Relaxed structures: Fm-3m Xe(100) on P3221 CaIr2P2(10-10)

5 cells of Xe(100) on 2 of CaIr2P2(10-10), with [01-3] along [1-21-3]; the film is strained by +2.9% and −3.7% in the plane and +1.2% along its normal. The learned potential PET-MAD placed the film on the substrate, for up to three pairs of terminations. DFT then relaxed up to 6 Å on each side of the interface, with the rest of the substrate held and the rest of the film rigid, and the same atoms of each slab alone.

The interface (Ca24Ir48P48Xe30), relaxed in r2SCAN+rVV10:
150
Lattice="6.5896 7.0403 0 -6.5896 7.0403 0 0 0 56" pbc="T T F"
Ir -4.61 5.866 7.583
Ir 1.979 5.866 7.583
Ca -1.956 6.989 8.242
Ca 4.633 6.989 8.242
P -3.414 4.248 8.406
P 3.176 4.248 8.406
P -4.722 7.423 9.042
P 1.867 7.423 9.042
P -1.337 2.691 9.539
P -1.337 9.731 9.539
Ir -3.658 9.378 9.647
Ir 2.931 9.378 9.647
Ca 0.815 4.678 10.215
Ca 0.815 11.718 10.215
Ir 0.173 1.178 10.37
Ir -2.268 4.68 10.43
Ir 4.322 4.68 10.43
Ir 0.173 8.218 10.37
P -1.351 6.736 11.033
P 5.239 6.736 11.033
Ir -3.684 7.038 11.181
Ir 2.905 7.038 11.181
P 1.852 2.025 11.675
P 1.852 9.066 11.675
P -3.658 4.987 12.291
P 2.931 4.987 12.291
Ca -1.91 2.366 12.525
Ca -1.91 9.406 12.525
Ir -1.699 5.867 13.122
Ir 4.89 5.867 13.122
Ir 1.596 3.52 13.302
Ir 1.596 10.56 13.302
Ca -5.285 7.04 13.805
Ca 1.305 7.04 13.805
P -0.36 4.392 14.126
P -0.36 11.432 14.126
P -1.499 7.342 14.784
P 5.09 7.342 14.784
Ir -0.448 2.347 15.289
Ir -0.448 9.387 15.289
P 1.859 2.648 15.408
P 1.859 9.689 15.408
Ca -2.61 4.694 16.065
Ir 0.897 4.694 16.065
Ca 3.98 4.694 16.065
Ir -3.191 8.214 16.065
Ir 3.398 8.214 16.065
Ir 0.897 11.734 16.065
P -4.73 6.739 16.723
P 1.859 6.739 16.723
Ir -0.448 7.04 16.842
Ir 6.141 7.04 16.842
P -1.499 2.045 17.347
P -1.499 9.086 17.347
P -0.36 4.995 18.004
P -0.36 12.036 18.004
Ca 1.305 2.347 18.326
Ca 1.305 9.387 18.326
Ir -4.994 5.867 18.829
Ir 1.596 5.867 18.829
Ir -1.699 3.52 19.009
Ir -1.699 10.561 19.009
Ca -1.99 7.04 19.512
Ca 4.6 7.04 19.512
P -3.655 4.392 19.833
P 2.935 4.392 19.833
P -4.794 7.342 20.491
P 1.796 7.342 20.491
Ir -3.743 9.387 20.996
Ir 2.846 9.387 20.996
P -1.435 2.648 21.114
P -1.435 9.689 21.114
Ir 0.104 1.173 21.772
Ir -2.398 4.694 21.772
Ca 0.685 4.694 21.772
Ir 4.191 4.694 21.772
Ir 0.104 8.214 21.772
Ca 0.685 11.734 21.772
P -1.435 6.739 22.43
P 5.154 6.739 22.43
Ir -3.743 7.04 22.549
Ir 2.846 7.04 22.549
P 1.796 2.045 23.053
P 1.796 9.085 23.053
P -3.655 4.995 23.711
P 2.935 4.995 23.711
Ca -1.99 2.347 24.032
Ca -1.99 9.387 24.032
Ir -1.699 5.867 24.536
Ir 4.89 5.867 24.536
Ir 1.589 3.524 24.707
Ir 1.592 10.562 24.711
Ca -5.285 7.018 25.248
Ca 1.314 7.011 25.262
P -0.359 4.384 25.55
P -0.357 11.427 25.544
P -1.505 7.34 26.191
P 5.079 7.339 26.2
Ir -0.466 2.337 26.713
Ir -0.454 9.379 26.712
P 1.857 2.639 26.8
P 1.87 9.674 26.796
Ca -2.53 4.691 27.548
Ir 0.943 4.704 27.489
Ir -3.199 8.172 27.471
Ir 3.392 8.17 27.499
Ir 0.948 11.745 27.482
Ca 4.063 4.703 27.56
P -4.748 6.72 28.188
P 1.841 6.711 28.222
Ir -0.454 7.045 28.255
Ir 6.144 7.051 28.259
P -1.539 1.975 28.826
P -1.541 9.011 28.798
P -0.211 5.118 29.476
P -0.166 12.166 29.491
Ca 1.26 2.397 29.603
Ca 1.253 9.458 29.581
Ir -1.406 3.512 30.318
Ir -1.427 10.576 30.258
Xe -3.266 7.355 31.98
Xe 2.546 4.433 32.39
Xe 0.969 8.303 32.686
Xe 5.849 6.789 32.933
Xe -2.119 3.592 33.177
Xe -1.75 10.476 35.809
Xe 0.829 2.232 35.968
Xe -4.618 5.117 35.956
Xe -0.568 6.316 35.973
Xe 3.359 7.752 36.102
Xe -1.871 3.577 39.001
Xe 2.083 4.985 39.001
Xe -3.189 7.801 39.001
Xe 0.765 9.209 39.001
Xe -0.553 13.433 39.001
Xe 0.765 2.168 42.099
Xe -4.507 4.985 42.099
Xe -0.553 6.393 42.099
Xe 3.401 7.801 42.099
Xe -1.871 10.617 42.099
Xe -1.849 3.564 45.289
Xe 2.105 4.972 45.289
Xe -3.167 7.789 45.289
Xe 0.787 9.197 45.289
Xe -0.531 13.421 45.289
Xe 0.767 2.173 48.482
Xe -4.504 4.989 48.482
Xe -0.551 6.397 48.482
Xe 3.403 7.805 48.482
Xe -1.869 10.621 48.482

The strained slab of Fm-3m Xe(100) alone (Xe30), relaxed in r2SCAN+rVV10:
30
Lattice="6.5896 7.0403 0 -6.5896 7.0403 0 0 0 30.24" pbc="T T F"
Xe -1.854 3.564 7.199
Xe 2.1 4.968 7.192
Xe -3.169 7.785 7.19
Xe 0.782 9.198 7.202
Xe -0.538 13.422 7.19
Xe 0.79 2.16 10.397
Xe -4.482 4.98 10.397
Xe -0.528 6.383 10.399
Xe 3.425 7.793 10.393
Xe -1.846 10.611 10.398
Xe -1.834 3.576 13.569
Xe 2.12 4.984 13.569
Xe -3.152 7.8 13.569
Xe 0.802 9.208 13.569
Xe -0.516 13.432 13.569
Xe 0.802 2.167 16.667
Xe -4.47 4.984 16.667
Xe -0.516 6.392 16.667
Xe 3.438 7.8 16.667
Xe -1.834 10.616 16.667
Xe -1.812 3.563 19.857
Xe 2.141 4.971 19.857
Xe -3.13 7.788 19.857
Xe 0.824 9.196 19.857
Xe -0.495 13.42 19.857
Xe 0.804 2.172 23.05
Xe -4.468 4.988 23.05
Xe -0.514 6.396 23.05
Xe 3.44 7.804 23.05
Xe -1.832 10.62 23.05
